Relaxed structures: R-3m BaTiF6(11-20) on R-3m BaNiF6(11-20)

1 cell of BaTiF6(11-20) on 1 of BaNiF6(11-20), with [1-10-1] along [1-10-1]; the film is strained by −1.3% and −3.7% in the plane and +1.7% along its normal. The learned potential PET-MAD placed the film on the substrate, for up to three pairs of terminations. DFT then relaxed up to 6 Å on each side of the interface, with the rest of the substrate held and the rest of the film rigid, and the same atoms of each slab alone.

The interface (10 Ba, 60 F, 5 Ni and 5 Ti atoms), relaxed in r2SCAN+rVV10:
80
Lattice="4.777 0 0 -1.4422 6.0555 0 0 0 50.4" pbc="T T F"
F 0.537 2.413 7.277
F 2.76 3.671 7.252
F 2.445 1.426 8.442
Ni 1.667 3.034 8.477
F 0.89 4.644 8.478
Ba 0 0.008 8.623
F 2.806 3.627 9.741
F 0.564 2.427 9.764
F 3.508 0.594 10.966
F -0.189 5.481 10.974
Ni 2.387 0.004 12.215
F 1.643 1.617 12.212
Ba 4.054 3.031 12.174
F 1.69 4.447 12.194
F 3.526 0.583 13.45
F -0.191 5.472 13.45
F 0.53 2.445 14.597
F 2.805 3.611 14.597
Ba 0 0 15.835
F 2.409 1.41 15.835
Ni 1.667 3.028 15.835
F 0.926 4.645 15.835
F 0.53 2.445 17.074
F 2.805 3.611 17.074
F 3.526 0.583 18.221
F -0.191 5.472 18.221
F 1.704 4.41 19.381
F 1.665 1.575 19.54
Ba -0.709 3.001 19.477
Ni 0.97 6.019 19.456
F 3.59 0.505 20.666
F -0.112 5.397 20.721
F 2.624 3.662 21.779
F 0.369 2.505 21.996
F 2.382 1.385 22.899
Ni 1.664 2.993 23.115
Ba 3.326 6.024 23.093
F 0.937 4.604 23.328
F 2.961 3.483 24.22
F 0.709 2.321 24.452
F 3.395 0.681 25.397
F -0.417 5.475 25.596
F 1.694 4.336 26.577
Ba 4.032 2.991 26.766
Ti 0.923 6.019 26.78
F 1.602 1.648 26.991
F 3.688 0.5 27.977
F -0.105 5.307 28.158
F 2.711 3.667 29.165
F 0.348 2.429 29.266
F 2.398 1.32 30.413
Ti 1.605 3.005 30.514
Ba 3.298 6.016 30.505
F 0.858 4.704 30.608
F 0.448 2.338 31.814
F 2.815 3.575 31.814
F 3.536 0.548 32.939
F -0.273 5.365 32.939
F 1.577 1.626 34.245
Ba 4.02 2.956 34.245
F 1.687 4.287 34.245
Ti 0.911 5.984 34.245
F 3.536 0.548 35.551
F -0.273 5.366 35.551
F 0.448 2.337 36.676
F 2.815 3.575 36.675
F 2.408 1.26 37.982
Ti 1.632 2.957 37.982
F 0.856 4.654 37.981
Ba 3.299 5.984 37.982
F 0.455 2.332 39.277
F 2.804 3.581 39.28
F 3.494 0.545 40.474
F -0.218 5.365 40.469
Ba 4.022 2.955 41.62
F 1.496 1.599 41.836
F 1.773 4.311 41.843
Ti 0.914 5.983 41.863
F 3.501 0.694 43.067
F -0.241 5.215 43.06

The slab of R-3m BaNiF6(11-20) alone (5 Ba, 30 F and 5 Ni atoms), relaxed in r2SCAN+rVV10:
40
Lattice="4.777 0 0 -1.4422 6.0555 0 0 0 30.24" pbc="T T F"
F 0.537 2.413 6.543
F 2.76 3.671 6.519
F 2.445 1.426 7.708
Ni 1.667 3.034 7.744
F 0.89 4.644 7.745
Ba 0 0.008 7.89
F 0.564 2.427 9.031
F 2.806 3.627 9.008
F 3.508 0.594 10.233
F -0.189 5.481 10.241
Ba 4.054 3.031 11.441
Ni 2.387 0.004 11.482
F 1.643 1.617 11.479
F 1.69 4.447 11.46
F 3.526 0.583 12.717
F -0.191 5.472 12.717
F 0.53 2.445 13.864
F 2.805 3.611 13.864
Ba 0 0 15.102
F 2.409 1.41 15.102
Ni 1.667 3.028 15.102
F 0.926 4.645 15.102
F 0.53 2.445 16.34
F 2.805 3.611 16.34
F 3.526 0.583 17.488
F -0.191 5.472 17.488
F 1.696 4.426 18.681
Ni 0.959 6.035 18.717
F 1.657 1.589 18.76
Ba -0.716 3.013 18.768
F 3.553 0.539 19.947
F -0.148 5.437 19.972
F 2.713 3.659 21.118
F 0.48 2.432 21.201
F 2.45 1.408 22.346
Ba -1.437 6.034 22.299
Ni 1.664 3.009 22.422
F 0.882 4.614 22.519
F 2.832 3.61 23.588
F 0.629 2.33 23.671

The strained slab of R-3m BaTiF6(11-20) alone (5 Ba, 30 F and 5 Ti atoms), relaxed in r2SCAN+rVV10:
40
Lattice="4.777 0 0 -1.4422 6.0555 0 0 0 30.72" pbc="T T F"
F 3.523 0.686 6.568
F -0.263 5.203 6.569
Ti 0.909 5.973 7.744
F 1.494 1.59 7.784
F 1.766 4.3 7.784
Ba 4.019 2.945 8.033
F 3.491 0.532 9.139
F -0.23 5.36 9.14
F 0.459 2.318 10.345
F 2.804 3.573 10.345
F 2.411 1.259 11.641
F 0.851 4.632 11.641
Ba 3.298 5.973 11.564
Ti 1.631 2.946 11.668
F 0.447 2.328 12.944
F 2.814 3.565 12.944
F 3.535 0.537 14.068
F -0.274 5.354 14.069
F 1.576 1.616 15.374
Ba 4.019 2.946 15.375
F 1.686 4.277 15.375
Ti 0.91 5.974 15.375
F 3.535 0.537 16.681
F -0.274 5.355 16.681
F 0.447 2.327 17.806
F 2.814 3.565 17.805
F 2.407 1.249 19.112
Ti 1.631 2.946 19.111
F 0.855 4.643 19.111
Ba 3.298 5.974 19.112
F 0.454 2.321 20.407
F 2.803 3.571 20.41
F 3.492 0.535 21.604
F -0.219 5.355 21.599
Ba 4.021 2.945 22.75
F 1.494 1.588 22.966
F 1.771 4.301 22.973
Ti 0.912 5.972 22.992
F 3.499 0.684 24.197
F -0.242 5.204 24.189
